Relaxed structures from a DFT study of Fe on Cu's site at the coherent twin boundary on (111) in Cu (Fm-3m)

They can include metastable forms and reference structures, such as a clean host or a free molecule. Learned potentials proposed many of the starting structures, and made any amorphous part.

A guest at one site (Cu191Fe, net moment 3.1 μB), relaxed in r2SCAN:
192
Lattice="7.5852 -4.3793 0 0 8.7586 0 0 0 33.0426" pbc="T T T"
Cu 5.057 -2.92 2.059
Cu 7.574 -2.919 2.059
Cu 3.798 -0.739 2.059
Cu 6.321 -0.73 2.059
Fe 2.528 1.46 2.059
Cu 5.068 1.46 2.059
Cu 6.321 3.649 2.059
Cu 1.259 3.659 2.059
Cu 3.798 3.659 2.059
Cu 0 5.839 2.059
Cu 2.528 5.839 2.059
Cu 1.259 8.019 2.059
Cu 2.528 -1.459 4.124
Cu 5.06 -1.462 4.126
Cu 1.259 0.727 4.126
Cu 3.798 0.727 4.126
Cu 6.325 0.728 4.126
Cu 0.001 2.919 4.124
Cu 2.528 2.926 4.126
Cu 5.056 2.919 4.124
Cu 7.582 2.917 4.126
Cu 1.264 5.113 4.126
Cu 3.793 5.113 4.126
Cu 6.317 5.107 4.126
Cu 3.793 -2.188 6.189
Cu 6.322 -2.19 6.189
Cu 2.528 0.001 6.187
Cu 5.06 -0.002 6.191
Cu 1.265 2.189 6.187
Cu 3.792 2.189 6.187
Cu 6.32 2.189 6.189
Cu 0.001 4.379 6.189
Cu 2.528 4.383 6.191
Cu 5.056 4.379 6.189
Cu 7.582 4.377 6.191
Cu 1.264 6.57 6.189
Cu 5.057 -2.92 8.259
Cu 1.264 -0.729 8.256
Cu 3.793 -0.729 8.256
Cu 6.323 -0.731 8.26
Cu 0.001 1.46 8.256
Cu 2.528 1.46 8.258
Cu 5.056 1.46 8.256
Cu 1.265 3.649 8.256
Cu 3.792 3.649 8.256
Cu 6.319 3.648 8.26
Cu 0 5.839 8.259
Cu 2.528 5.841 8.26
Cu 3.793 -2.189 10.327
Cu 6.322 -2.191 10.327
Cu 0 0 10.325
Cu 2.528 0 10.325
Cu 5.057 0 10.325
Cu 1.264 2.19 10.325
Cu 3.793 2.19 10.325
Cu 6.32 2.189 10.327
Cu 0.001 4.379 10.327
Cu 2.528 4.38 10.325
Cu 5.056 4.379 10.327
Cu 1.264 6.57 10.327
Cu 2.528 -1.459 12.39
Cu 5.058 -1.459 12.389
Cu 1.264 0.73 12.388
Cu 3.793 0.73 12.388
Cu 6.321 0.729 12.389
Cu 0 2.919 12.39
Cu 2.528 2.92 12.388
Cu 5.056 2.919 12.39
Cu 7.584 2.92 12.389
Cu 1.265 5.11 12.389
Cu 3.792 5.11 12.389
Cu 6.321 5.108 12.389
Cu 5.057 -2.92 14.452
Cu 1.264 -0.73 14.452
Cu 3.793 -0.73 14.452
Cu 6.321 -0.73 14.454
Cu 0 1.46 14.452
Cu 2.528 1.46 14.452
Cu 5.057 1.46 14.452
Cu 1.264 3.649 14.452
Cu 3.792 3.649 14.452
Cu 6.321 3.649 14.454
Cu 0 5.839 14.452
Cu 2.528 5.839 14.454
Cu 3.793 -2.189 16.516
Cu 6.321 -2.19 16.516
Cu 0 0 16.516
Cu 2.528 0 16.516
Cu 5.057 0 16.516
Cu 1.264 2.19 16.516
Cu 3.793 2.19 16.516
Cu 6.321 2.189 16.516
Cu 0 4.38 16.516
Cu 2.528 4.379 16.516
Cu 5.056 4.38 16.516
Cu 1.264 6.569 16.516
Cu 6.321 -3.65 18.58
Cu 2.528 -1.46 18.58
Cu 5.057 -1.46 18.58
Cu 1.264 0.73 18.58
Cu 3.793 0.73 18.58
Cu 6.321 0.73 18.58
Cu 0 2.92 18.58
Cu 2.528 2.92 18.58
Cu 5.057 2.92 18.58
Cu 1.264 5.109 18.58
Cu 3.792 5.109 18.58
Cu 0 7.299 18.58
Cu 5.057 -2.92 20.643
Cu 1.264 -0.73 20.643
Cu 3.793 -0.73 20.643
Cu 6.321 -0.73 20.644
Cu 0 1.46 20.643
Cu 2.528 1.46 20.643
Cu 5.057 1.46 20.643
Cu 1.264 3.649 20.643
Cu 3.792 3.649 20.643
Cu 6.321 3.65 20.644
Cu 0 5.839 20.643
Cu 2.528 5.839 20.644
Cu 3.793 -2.19 22.706
Cu 6.321 -2.19 22.706
Cu 0 0 22.707
Cu 2.528 0 22.706
Cu 5.057 0 22.707
Cu 1.264 2.19 22.706
Cu 3.792 2.19 22.706
Cu 6.321 2.189 22.706
Cu 0 4.38 22.706
Cu 2.528 4.379 22.707
Cu 5.056 4.38 22.706
Cu 1.264 6.569 22.706
Cu 6.321 -3.65 24.775
Cu 2.528 -1.46 24.774
Cu 5.057 -1.46 24.775
Cu 1.265 0.73 24.774
Cu 3.792 0.73 24.774
Cu 6.321 0.729 24.775
Cu 0 2.92 24.774
Cu 2.528 2.919 24.774
Cu 5.057 2.92 24.774
Cu 1.265 5.11 24.775
Cu 3.792 5.11 24.775
Cu -0.001 7.299 24.775
Cu 3.793 -2.189 26.844
Cu 6.322 -2.19 26.844
Cu 0.001 0.001 26.843
Cu 2.528 0 26.843
Cu 5.056 0.001 26.843
Cu 1.264 2.19 26.843
Cu 3.793 2.19 26.843
Cu 6.32 2.189 26.844
Cu 0.001 4.379 26.844
Cu 2.528 4.378 26.843
Cu 5.056 4.379 26.844
Cu 1.264 6.57 26.844
Cu 5.057 -2.92 28.906
Cu 1.265 -0.73 28.907
Cu 3.792 -0.73 28.907
Cu 6.319 -0.729 28.904
Cu 0.001 1.46 28.907
Cu 2.528 1.46 28.905
Cu 5.056 1.46 28.907
Cu 1.264 3.649 28.907
Cu 3.792 3.649 28.907
Cu 6.323 3.65 28.904
Cu 0 5.839 28.906
Cu 2.528 5.837 28.904
Cu 6.322 -3.649 30.97
Cu 5.056 -1.459 30.97
Cu 7.582 -1.458 30.968
Cu 1.265 0.73 30.971
Cu 3.792 0.73 30.971
Cu 6.32 0.731 30.97
Cu 2.528 2.919 30.971
Cu 5.06 2.922 30.968
Cu 1.264 5.108 30.97
Cu 3.793 5.108 30.97
Cu 0.001 7.299 30.97
Cu 2.528 7.295 30.968
Cu 6.317 -2.188 33.034
Cu 0.001 0 33.036
Cu 2.528 -0.007 33.034
Cu 5.056 0 33.036
Cu 7.582 0.002 33.034
Cu 1.259 2.193 33.034
Cu 3.798 2.193 33.034
Cu 6.325 2.191 33.034
Cu 2.528 4.378 33.036
Cu 5.06 4.382 33.034
Cu 1.264 6.565 33.034
Cu 3.793 6.565 33.034

A guest at one site (Cu191Fe, net moment 3.1 μB), relaxed in r2SCAN:
192
Lattice="7.5852 -4.3793 0 0 8.7586 0 0 0 33.0426" pbc="T T T"
Cu 2.528 1.46 2.049
Cu 5.057 -2.92 2.054
Cu 7.584 -2.919 2.053
Cu 3.792 -0.731 2.053
Cu 6.318 -0.728 2.052
Cu 5.058 1.461 2.053
Cu 1.263 3.65 2.053
Cu 3.794 3.65 2.053
Cu 6.324 3.651 2.052
Cu 0 5.839 2.054
Cu 2.528 5.836 2.052
Cu 1.264 8.027 2.053
Cu 6.322 -3.648 4.119
Cu 5.055 -1.459 4.119
Cu 7.58 -1.457 4.113
Cu 1.263 0.729 4.11
Cu 3.794 0.729 4.11
Cu 6.32 0.731 4.119
Cu 2.528 2.921 4.11
Cu 5.061 2.922 4.113
Cu 1.264 5.107 4.119
Cu 3.793 5.107 4.119
Cu 0.002 7.3 4.119
Cu 2.528 7.293 4.113
Cu 6.318 -2.187 6.183
Cu 0.004 0.002 6.185
Cu 2.528 -0.004 6.166
Cu 5.053 0.002 6.185
Cu 7.581 0.001 6.183
Cu 1.26 2.192 6.166
Cu 3.796 2.192 6.166
Cu 6.324 2.192 6.183
Cu 2.528 4.375 6.185
Cu 5.061 4.38 6.183
Cu 1.265 6.565 6.183
Cu 3.792 6.565 6.183
Cu 5.057 -2.92 8.255
Cu 7.582 -2.915 8.255
Cu 3.791 -0.735 8.255
Cu 6.318 -0.728 8.255
Fe 2.528 1.46 8.255
Cu 5.06 1.464 8.255
Cu 1.259 3.65 8.255
Cu 3.798 3.65 8.255
Cu 6.324 3.651 8.255
Cu 0 5.839 8.255
Cu 2.528 5.835 8.255
Cu 1.266 8.024 8.255
Cu 6.318 -2.187 10.327
Cu 0.004 0.002 10.325
Cu 2.528 -0.004 10.344
Cu 5.053 0.002 10.325
Cu 7.581 0.001 10.327
Cu 1.26 2.192 10.344
Cu 3.796 2.192 10.344
Cu 6.324 2.192 10.327
Cu 2.528 4.375 10.325
Cu 5.061 4.38 10.327
Cu 1.265 6.565 10.327
Cu 3.792 6.565 10.327
Cu 6.322 -3.648 12.391
Cu 5.055 -1.459 12.391
Cu 7.58 -1.457 12.397
Cu 1.263 0.729 12.401
Cu 3.794 0.729 12.401
Cu 6.32 0.731 12.391
Cu 2.528 2.921 12.401
Cu 5.061 2.922 12.397
Cu 1.264 5.107 12.391
Cu 3.793 5.107 12.391
Cu 0.002 7.3 12.391
Cu 2.528 7.293 12.397
Cu 5.057 -2.92 14.456
Cu 7.584 -2.919 14.457
Cu 3.792 -0.731 14.457
Cu 6.318 -0.728 14.458
Cu 2.528 1.46 14.461
Cu 5.058 1.461 14.457
Cu 1.263 3.65 14.457
Cu 3.794 3.65 14.457
Cu 6.324 3.651 14.458
Cu 0 5.839 14.456
Cu 2.528 5.836 14.458
Cu 1.264 8.027 14.457
Cu 3.792 -2.19 16.52
Cu 6.321 -2.189 16.52
Cu 0.001 0.001 16.521
Cu 2.528 -0.001 16.521
Cu 5.056 0.001 16.521
Cu 1.264 2.19 16.521
Cu 3.793 2.19 16.521
Cu 6.321 2.19 16.52
Cu 0 4.379 16.52
Cu 2.528 4.378 16.521
Cu 5.057 4.379 16.52
Cu 1.264 6.569 16.52
Cu 6.321 -3.65 18.583
Cu 2.528 -1.46 18.584
Cu 5.057 -1.46 18.583
Cu 1.265 0.73 18.584
Cu 3.792 0.73 18.584
Cu 6.321 0.73 18.583
Cu 0 2.92 18.584
Cu 2.528 2.919 18.584
Cu 5.057 2.92 18.584
Cu 1.265 5.109 18.583
Cu 3.792 5.109 18.583
Cu 0 7.299 18.583
Cu 5.057 -2.92 20.645
Cu 1.264 -0.73 20.646
Cu 3.793 -0.73 20.646
Cu 6.321 -0.73 20.647
Cu 0 1.46 20.646
Cu 2.528 1.46 20.647
Cu 5.057 1.46 20.646
Cu 1.264 3.65 20.646
Cu 3.792 3.65 20.646
Cu 6.321 3.65 20.647
Cu 0 5.839 20.645
Cu 2.528 5.839 20.647
Cu 3.793 -2.19 22.708
Cu 6.321 -2.19 22.708
Cu 0 0 22.709
Cu 2.528 0 22.709
Cu 5.057 0 22.709
Cu 1.264 2.19 22.709
Cu 3.793 2.19 22.709
Cu 6.321 2.189 22.708
Cu 0 4.38 22.708
Cu 2.528 4.379 22.709
Cu 5.057 4.38 22.708
Cu 1.264 6.569 22.708
Cu 6.321 -3.65 24.776
Cu 2.528 -1.46 24.776
Cu 5.057 -1.46 24.776
Cu 1.264 0.73 24.776
Cu 3.792 0.73 24.776
Cu 6.321 0.73 24.776
Cu 0 2.92 24.776
Cu 2.528 2.919 24.776
Cu 5.057 2.92 24.776
Cu 1.264 5.109 24.776
Cu 3.792 5.109 24.776
Cu 0 7.299 24.776
Cu 3.793 -2.19 26.844
Cu 6.321 -2.19 26.844
Cu 0 0 26.844
Cu 2.528 0 26.844
Cu 5.057 0 26.844
Cu 1.264 2.19 26.844
Cu 3.793 2.19 26.844
Cu 6.321 2.189 26.844
Cu 0 4.38 26.844
Cu 2.528 4.379 26.844
Cu 5.057 4.38 26.844
Cu 1.264 6.569 26.844
Cu 5.057 -2.92 28.907
Cu 1.264 -0.73 28.906
Cu 3.793 -0.73 28.906
Cu 6.321 -0.73 28.906
Cu 0 1.46 28.906
Cu 2.528 1.46 28.905
Cu 5.057 1.46 28.906
Cu 1.264 3.65 28.906
Cu 3.792 3.65 28.906
Cu 6.321 3.65 28.906
Cu 0 5.839 28.907
Cu 2.528 5.839 28.906
Cu 6.321 -3.65 30.97
Cu 2.528 -1.46 30.968
Cu 5.057 -1.46 30.97
Cu 1.265 0.73 30.969
Cu 3.792 0.73 30.969
Cu 6.321 0.73 30.97
Cu 0 2.92 30.968
Cu 2.528 2.919 30.969
Cu 5.057 2.92 30.968
Cu 1.265 5.109 30.97
Cu 3.792 5.109 30.97
Cu 0 7.299 30.97
Cu 3.792 -2.19 33.033
Cu 6.321 -2.189 33.033
Cu 0.001 0.001 33.032
Cu 2.528 -0.001 33.032
Cu 5.056 0.001 33.032
Cu 1.264 2.19 33.032
Cu 3.793 2.19 33.032
Cu 6.321 2.19 33.033
Cu 0 4.379 33.033
Cu 2.528 4.378 33.032
Cu 5.057 4.379 33.033
Cu 1.264 6.569 33.033

A guest at one site (Cu191Fe, net moment 3.1 μB), relaxed in r2SCAN:
192
Lattice="7.5852 -4.3793 0 0 8.7586 0 0 0 33.0426" pbc="T T T"
Cu 5.053 -2.918 2.053
Cu 1.263 -0.729 2.057
Cu 3.791 -0.729 2.056
Cu 6.321 -0.731 2.056
Cu 0 1.459 2.057
Cu 2.532 1.462 2.053
Cu 5.058 1.46 2.056
Cu 1.264 3.648 2.056
Cu 6.322 3.65 2.057
Cu 3.794 3.65 2.056
Cu 0 5.835 2.053
Cu 2.527 5.84 2.056
Cu 6.315 -3.646 4.12
Cu 2.528 -1.459 4.121
Cu 5.053 -1.457 4.119
Cu 1.27 0.733 4.12
Cu 3.796 0.732 4.119
Cu 6.321 0.726 4.119
Cu 0 2.919 4.121
Cu 2.532 2.922 4.119
Cu 5.058 2.92 4.121
Cu 1.265 5.105 4.119
Cu 3.789 5.111 4.119
Cu 0 7.292 4.12
Cu 3.793 -2.19 6.186
Cu 6.315 -2.18 6.186
Fe 0 0 6.188
Cu 2.54 0 6.186
Cu 5.057 0 6.186
Cu 1.27 2.199 6.186
Cu 3.792 2.189 6.186
Cu 6.315 2.18 6.186
Cu 0 4.38 6.186
Cu 2.528 4.379 6.186
Cu 5.046 4.379 6.186
Cu 1.27 6.559 6.186
Cu 5.058 -2.92 8.258
Cu 1.271 -0.734 8.258
Cu 3.796 -0.732 8.258
Cu 6.321 -0.726 8.258
Cu 0 1.467 8.258
Cu 2.527 1.459 8.258
Cu 5.053 1.457 8.258
Cu 3.789 3.647 8.258
Cu 6.315 3.646 8.258
Cu 1.264 3.654 8.258
Cu 0 5.841 8.258
Cu 2.532 5.837 8.258
Cu 3.792 -2.189 10.326
Cu 6.32 -2.188 10.329
Cu 0 0 10.321
Cu 2.53 0 10.329
Cu 5.057 0 10.327
Cu 1.265 2.191 10.329
Cu 3.793 2.19 10.326
Cu 6.32 2.188 10.329
Cu 0 4.378 10.326
Cu 2.528 4.379 10.327
Cu 5.055 4.379 10.329
Cu 1.265 6.567 10.329
Cu 6.322 -3.65 12.389
Cu 2.528 -1.459 12.391
Cu 5.056 -1.46 12.39
Cu 1.264 0.73 12.389
Cu 3.793 0.731 12.39
Cu 6.321 0.729 12.39
Cu 0 2.919 12.391
Cu 2.53 2.92 12.39
Cu 5.058 2.92 12.391
Cu 1.264 5.108 12.39
Cu 3.792 5.11 12.39
Cu 0 7.3 12.389
Cu 5.057 -2.92 14.453
Cu 1.264 -0.73 14.454
Cu 3.792 -0.729 14.454
Cu 6.321 -0.73 14.454
Cu 0 1.46 14.454
Cu 2.528 1.459 14.453
Cu 5.057 1.46 14.454
Cu 1.264 3.649 14.454
Cu 3.793 3.65 14.454
Cu 6.321 3.649 14.454
Cu 0 5.84 14.453
Cu 2.528 5.839 14.454
Cu 3.793 -2.19 16.517
Cu 6.321 -2.19 16.518
Cu 0 0 16.517
Cu 2.528 0 16.518
Cu 5.057 0 16.517
Cu 1.264 2.189 16.518
Cu 3.792 2.19 16.517
Cu 6.321 2.19 16.518
Cu 0 4.379 16.517
Cu 2.528 4.379 16.517
Cu 5.057 4.379 16.518
Cu 1.264 6.569 16.518
Cu 6.321 -3.65 18.581
Cu 2.528 -1.46 18.581
Cu 5.057 -1.46 18.581
Cu 1.264 0.73 18.581
Cu 3.793 0.73 18.581
Cu 6.321 0.73 18.581
Cu 0 2.92 18.581
Cu 2.528 2.92 18.581
Cu 5.057 2.92 18.581
Cu 1.265 5.109 18.581
Cu 3.792 5.109 18.581
Cu 0 7.299 18.581
Cu 5.057 -2.92 20.644
Cu 1.264 -0.73 20.645
Cu 3.793 -0.73 20.645
Cu 6.321 -0.73 20.645
Cu 0 1.46 20.645
Cu 2.528 1.46 20.644
Cu 5.057 1.46 20.645
Cu 1.264 3.65 20.645
Cu 3.792 3.649 20.645
Cu 6.321 3.649 20.645
Cu 0 5.839 20.644
Cu 2.528 5.839 20.645
Cu 3.793 -2.19 22.707
Cu 6.321 -2.19 22.707
Cu 0 0 22.708
Cu 2.529 0 22.707
Cu 5.057 0 22.708
Cu 1.264 2.19 22.707
Cu 3.792 2.19 22.707
Cu 6.321 2.189 22.707
Cu 0 4.379 22.707
Cu 2.528 4.379 22.708
Cu 5.057 4.379 22.707
Cu 1.264 6.569 22.707
Cu 6.321 -3.649 24.776
Cu 2.528 -1.46 24.776
Cu 5.057 -1.46 24.776
Cu 1.264 0.73 24.776
Cu 3.793 0.73 24.776
Cu 6.321 0.73 24.776
Cu 0 2.919 24.776
Cu 2.528 2.92 24.776
Cu 5.057 2.92 24.776
Cu 1.264 5.109 24.776
Cu 3.792 5.109 24.776
Cu 0 7.299 24.776
Cu 3.792 -2.19 26.843
Cu 6.321 -2.189 26.845
Cu 0 0 26.843
Cu 2.528 0 26.845
Cu 5.057 0 26.845
Cu 1.264 2.19 26.845
Cu 3.793 2.19 26.843
Cu 6.321 2.19 26.845
Cu 0 4.379 26.843
Cu 2.528 4.379 26.845
Cu 5.057 4.379 26.845
Cu 1.264 6.569 26.845
Cu 5.057 -2.92 28.906
Cu 1.263 -0.729 28.907
Cu 3.793 -0.73 28.908
Cu 6.321 -0.73 28.908
Cu 0 1.459 28.907
Cu 2.528 1.46 28.906
Cu 5.056 1.46 28.908
Cu 1.264 3.65 28.908
Cu 3.793 3.649 28.908
Cu 6.322 3.65 28.907
Cu 0 5.839 28.906
Cu 2.529 5.839 28.908
Cu 6.321 -3.649 30.971
Cu 2.527 -1.459 30.97
Cu 5.057 -1.46 30.971
Cu 1.264 0.73 30.971
Cu 3.792 0.73 30.971
Cu 6.321 0.731 30.971
Cu 0 2.918 30.97
Cu 2.528 2.919 30.971
Cu 5.058 2.92 30.97
Cu 1.264 5.11 30.971
Cu 3.793 5.109 30.971
Cu 0 7.299 30.971
Cu 3.791 -2.189 33.032
Cu 6.321 -2.19 33.036
Cu 0 0 33.033
Cu 2.528 0 33.036
Cu 5.057 0 33.034
Cu 1.264 2.189 33.036
Cu 3.794 2.191 33.032
Cu 6.321 2.19 33.036
Cu 0 4.377 33.032
Cu 2.528 4.379 33.034
Cu 5.057 4.379 33.036
Cu 1.264 6.569 33.036

A guest at one site (Cu191Fe, net moment 3.1 μB), relaxed in r2SCAN:
192
Lattice="7.5852 -4.3793 0 0 8.7586 0 0 0 33.0426" pbc="T T T"
Cu 5.053 -2.918 2.055
Cu 7.58 -2.916 2.055
Cu 3.792 -0.729 2.057
Cu 6.318 -0.728 2.055
Cu 2.534 1.463 2.055
Cu 5.06 1.461 2.055
Cu 1.264 3.649 2.057
Cu 6.322 3.65 2.057
Cu 3.796 3.652 2.055
Cu 0 5.835 2.055
Cu 2.529 5.835 2.055
Cu 1.264 8.022 2.055
Cu 5.057 -1.46 4.123
Cu 7.58 -1.45 4.123
Fe 1.264 0.73 4.123
Cu 3.803 0.73 4.123
Cu 6.321 0.73 4.123
Cu 2.534 2.929 4.123
Cu 5.057 2.92 4.123
Cu 7.58 2.91 4.123
Cu 1.264 5.109 4.123
Cu 3.793 5.109 4.123
Cu 6.31 5.109 4.123
Cu 2.534 7.289 4.123
Cu 3.796 -2.192 6.19
Cu 6.322 -2.19 6.188
Cu 2.534 -0.003 6.19
Cu 5.06 -0.002 6.19
Cu 1.264 2.196 6.19
Cu 3.792 2.189 6.188
Cu 6.318 2.187 6.19
Cu 0 4.383 6.19
Cu 2.529 4.383 6.19
Cu 5.053 4.378 6.19
Cu 7.579 4.376 6.19
Cu 1.264 6.57 6.188
Cu 5.058 -2.92 8.258
Cu 1.264 -0.729 8.256
Cu 3.796 -0.732 8.261
Cu 6.322 -0.73 8.258
Cu 0.001 1.459 8.256
Cu 2.527 1.459 8.256
Cu 5.056 1.459 8.258
Cu 3.791 3.649 8.258
Cu 6.317 3.647 8.261
Cu 1.264 3.654 8.261
Cu 0 5.841 8.258
Cu 2.529 5.841 8.258
Cu 3.793 -2.191 10.328
Cu 6.321 -2.19 10.325
Cu 0 0 10.325
Cu 2.529 0 10.325
Cu 5.058 0 10.328
Cu 1.264 2.19 10.325
Cu 3.792 2.189 10.325
Cu 6.32 2.188 10.328
Cu -0.001 4.38 10.328
Cu 2.529 4.38 10.328
Cu 5.055 4.379 10.328
Cu 1.264 6.569 10.325
Cu 6.321 -3.649 12.389
Cu 2.528 -1.46 12.389
Cu 5.057 -1.46 12.389
Cu 1.264 0.73 12.388
Cu 3.792 0.73 12.389
Cu 6.321 0.73 12.392
Cu 0 2.919 12.389
Cu 2.528 2.919 12.389
Cu 5.057 2.919 12.389
Cu 1.264 5.109 12.389
Cu 3.793 5.109 12.392
Cu 0 7.299 12.389
Cu 5.057 -2.919 14.453
Cu 1.264 -0.729 14.453
Cu 3.793 -0.73 14.453
Cu 6.321 -0.73 14.453
Cu 0 1.46 14.453
Cu 2.528 1.46 14.453
Cu 5.056 1.46 14.453
Cu 1.264 3.649 14.453
Cu 3.793 3.649 14.453
Cu 6.321 3.649 14.453
Cu 0 5.839 14.453
Cu 2.528 5.839 14.453
Cu 3.793 -2.19 16.517
Cu 6.321 -2.19 16.517
Cu 0 0 16.517
Cu 2.528 0 16.517
Cu 5.057 0 16.517
Cu 1.264 2.19 16.517
Cu 3.792 2.189 16.517
Cu 6.321 2.189 16.517
Cu 0 4.379 16.517
Cu 2.529 4.379 16.517
Cu 5.057 4.379 16.517
Cu 1.264 6.569 16.517
Cu 6.321 -3.649 18.581
Cu 2.528 -1.46 18.581
Cu 5.057 -1.46 18.58
Cu 1.264 0.73 18.58
Cu 3.793 0.73 18.581
Cu 6.321 0.73 18.581
Cu 0 2.919 18.581
Cu 2.528 2.919 18.581
Cu 5.057 2.919 18.58
Cu 1.264 5.109 18.58
Cu 3.793 5.109 18.581
Cu 0 7.299 18.581
Cu 5.057 -2.919 20.644
Cu 1.264 -0.73 20.644
Cu 3.793 -0.73 20.644
Cu 6.321 -0.73 20.644
Cu 0 1.46 20.644
Cu 2.528 1.46 20.644
Cu 5.057 1.46 20.644
Cu 1.264 3.65 20.644
Cu 3.793 3.649 20.644
Cu 6.321 3.649 20.644
Cu 0 5.839 20.644
Cu 2.528 5.839 20.644
Cu 3.792 -2.19 22.707
Cu 6.321 -2.19 22.707
Cu 0 0 22.706
Cu 2.529 0 22.706
Cu 5.057 0 22.707
Cu 1.264 2.19 22.706
Cu 3.792 2.189 22.707
Cu 6.321 2.189 22.707
Cu 0 4.379 22.707
Cu 2.529 4.379 22.707
Cu 5.057 4.38 22.707
Cu 1.264 6.569 22.707
Cu 6.321 -3.65 24.776
Cu 2.529 -1.46 24.776
Cu 5.057 -1.46 24.774
Cu 1.264 0.73 24.774
Cu 3.793 0.73 24.776
Cu 6.321 0.73 24.776
Cu 0 2.92 24.776
Cu 2.528 2.92 24.776
Cu 5.057 2.92 24.774
Cu 1.264 5.109 24.774
Cu 3.793 5.109 24.776
Cu 0 7.299 24.776
Cu 3.793 -2.189 26.844
Cu 6.321 -2.19 26.843
Cu 0.001 0 26.843
Cu 2.528 0 26.843
Cu 5.057 -0.001 26.844
Cu 1.264 2.189 26.843
Cu 3.793 2.19 26.843
Cu 6.32 2.19 26.844
Cu 0 4.38 26.844
Cu 2.528 4.38 26.844
Cu 5.057 4.379 26.844
Cu 1.264 6.569 26.843
Cu 5.057 -2.92 28.907
Cu 1.264 -0.73 28.907
Cu 3.792 -0.729 28.906
Cu 6.322 -0.73 28.907
Cu 0 1.46 28.907
Cu 2.529 1.46 28.907
Cu 5.056 1.459 28.907
Cu 1.264 3.648 28.906
Cu 3.792 3.649 28.907
Cu 6.322 3.65 28.906
Cu 0 5.84 28.907
Cu 2.528 5.84 28.907
Cu 6.321 -3.649 30.971
Cu 2.528 -1.459 30.971
Cu 5.055 -1.459 30.968
Cu 1.264 0.73 30.969
Cu 3.792 0.73 30.971
Cu 6.321 0.73 30.97
Cu 0 2.919 30.971
Cu 2.528 2.919 30.971
Cu 5.058 2.92 30.968
Cu 1.264 5.107 30.968
Cu 3.793 5.109 30.97
Cu 0 7.299 30.971
Cu 3.791 -2.189 33.034
Cu 6.317 -2.188 33.032
Cu 0.001 0 33.035
Cu 2.528 0 33.035
Cu 5.056 0.001 33.034
Cu 1.264 2.189 33.035
Cu 3.796 2.192 33.032
Cu 6.322 2.19 33.034
Cu 0 4.378 33.034
Cu 2.528 4.378 33.034
Cu 5.058 4.38 33.034
Cu 1.264 6.565 33.032
